Relaxed structures: CoGa5

In CoGa5, one Ga atom in 20 (2-fold site) was replaced by Al or Cd. All runs used one cell of 24 atoms, in which the atoms and the lattice relaxed.

CoGa5 (I4/mcm), relaxed in BEEF-vdW (VASP):
{"group": "I4/mcm", "cell": {"a": 6.448, "c": 9.527}, "sites": [["Co", "4a", 0, 0, 0.25], ["Ga", "4c", 0, 0, 0], ["Ga", "16l", 0.1537, 0.3463, 0.1442]]}

CoGa5 (I4/mcm), relaxed in HSE06 (our DFT code):
{"group": "I4/mcm", "cell": {"a": 6.383, "c": 9.237}, "sites": [["Co", "4a", 0, 0, 0.25], ["Ga", "4c", 0, 0, 0], ["Ga", "16l", 0.1554, 0.3446, 0.1455]]}

Al substituting for Ga (2-fold site) in CoGa5 (I4/mcm), 1 in 20, relaxed in r2SCAN (our DFT code):
{"group": "P4/m", "cell": {"a": 6.341, "c": 9.255}, "sites": [["Al", "1a", 0, 0, 0], ["Co", "2g", 0, 0, 0.25], ["Co", "2h", 0.5, 0.5, 0.2493], ["Ga", "1b", 0, 0, 0.5], ["Ga", "1c", 0.5, 0.5, 0], ["Ga", "1d", 0.5, 0.5, 0.5], ["Ga", "8l", 0.1537, 0.3428, 0.1449], ["Ga", "8l", 0.1539, 0.653, 0.3548]]}

Al substituting for Ga (2-fold site) in CoGa5 (I4/mcm), 1 in 20, relaxed in PBEsol (our DFT code):
{"group": "P4/m", "cell": {"a": 6.258, "c": 9.381}, "sites": [["Al", "1a", 0, 0, 0], ["Co", "2g", 0, 0, 0.2502], ["Co", "2h", 0.5, 0.5, 0.2492], ["Ga", "1b", 0, 0, 0.5], ["Ga", "1c", 0.5, 0.5, 0], ["Ga", "1d", 0.5, 0.5, 0.5], ["Ga", "8l", 0.1532, 0.3438, 0.1436], ["Ga", "8l", 0.1536, 0.6528, 0.3558]]}

Al substituting for Ga (2-fold site) in CoGa5 (I4/mcm), 1 in 20, relaxed in BEEF-vdW (VASP):
{"group": "P4/m", "cell": {"a": 6.41, "c": 9.567}, "sites": [["Al", "1a", 0, 0, 0], ["Co", "2g", 0, 0, 0.2495], ["Co", "2h", 0.5, 0.5, 0.2489], ["Ga", "1b", 0, 0, 0.5], ["Ga", "1c", 0.5, 0.5, 0], ["Ga", "1d", 0.5, 0.5, 0.5], ["Ga", "8l", 0.1526, 0.3424, 0.1432], ["Ga", "8l", 0.1535, 0.6523, 0.3556]]}

Al substituting for Ga (2-fold site) in CoGa5 (I4/mcm), 1 in 20, relaxed in HSE06 (our DFT code):
{"group": "P4/m", "cell": {"a": 6.361, "c": 9.257}, "sites": [["Al", "1a", 0, 0, 0], ["Co", "2g", 0, 0, 0.2494], ["Co", "2h", 0.5, 0.5, 0.2494], ["Ga", "1b", 0, 0, 0.5], ["Ga", "1c", 0.5, 0.5, 0], ["Ga", "1d", 0.5, 0.5, 0.5], ["Ga", "8l", 0.155, 0.6542, 0.3544], ["Ga", "8l", 0.1553, 0.3417, 0.1448]]}

Cd substituting for Ga (2-fold site) in CoGa5 (I4/mcm), 1 in 20, relaxed in r2SCAN (our DFT code):
{"group": "P4/m", "cell": {"a": 6.272, "c": 9.613}, "sites": [["Cd", "1a", 0, 0, 0], ["Co", "2g", 0, 0, 0.2632], ["Co", "2h", 0.5, 0.5, 0.2489], ["Ga", "1b", 0, 0, 0.5], ["Ga", "1c", 0.5, 0.5, 0], ["Ga", "1d", 0.5, 0.5, 0.5], ["Ga", "8l", 0.1518, 0.3495, 0.1539], ["Ga", "8l", 0.1551, 0.6535, 0.3595]]}

Cd substituting for Ga (2-fold site) in CoGa5 (I4/mcm), 1 in 20, relaxed in PBEsol (our DFT code):
{"group": "P4/m", "cell": {"a": 6.212, "c": 9.669}, "sites": [["Cd", "1a", 0, 0, 0], ["Co", "2g", 0, 0, 0.2627], ["Co", "2h", 0.5, 0.5, 0.2492], ["Ga", "1b", 0, 0, 0.5], ["Ga", "1c", 0.5, 0.5, 0], ["Ga", "1d", 0.5, 0.5, 0.5], ["Ga", "8l", 0.1523, 0.3492, 0.151], ["Ga", "8l", 0.1552, 0.6534, 0.3598]]}

Cd substituting for Ga (2-fold site) in CoGa5 (I4/mcm), 1 in 20, relaxed in BEEF-vdW (VASP):
{"group": "P4/m", "cell": {"a": 6.374, "c": 9.878}, "sites": [["Cd", "1a", 0, 0, 0], ["Co", "2g", 0, 0, 0.2638], ["Co", "2h", 0.5, 0.5, 0.249], ["Ga", "1b", 0, 0, 0.5], ["Ga", "1c", 0.5, 0.5, 0], ["Ga", "1d", 0.5, 0.5, 0.5], ["Ga", "8l", 0.1521, 0.3504, 0.1522], ["Ga", "8l", 0.1555, 0.6538, 0.3606]]}

Cd substituting for Ga (2-fold site) in CoGa5 (I4/mcm), 1 in 20, relaxed in HSE06 (our DFT code):
{"group": "P4/m", "cell": {"a": 6.274, "c": 9.666}, "sites": [["Cd", "1a", 0, 0, 0], ["Co", "2g", 0, 0, 0.2637], ["Co", "2h", 0.5, 0.5, 0.2494], ["Ga", "1b", 0, 0, 0.5], ["Ga", "1c", 0.5, 0.5, 0], ["Ga", "1d", 0.5, 0.5, 0.5], ["Ga", "8l", 0.153, 0.3487, 0.1537], ["Ga", "8l", 0.156, 0.655, 0.3594]]}
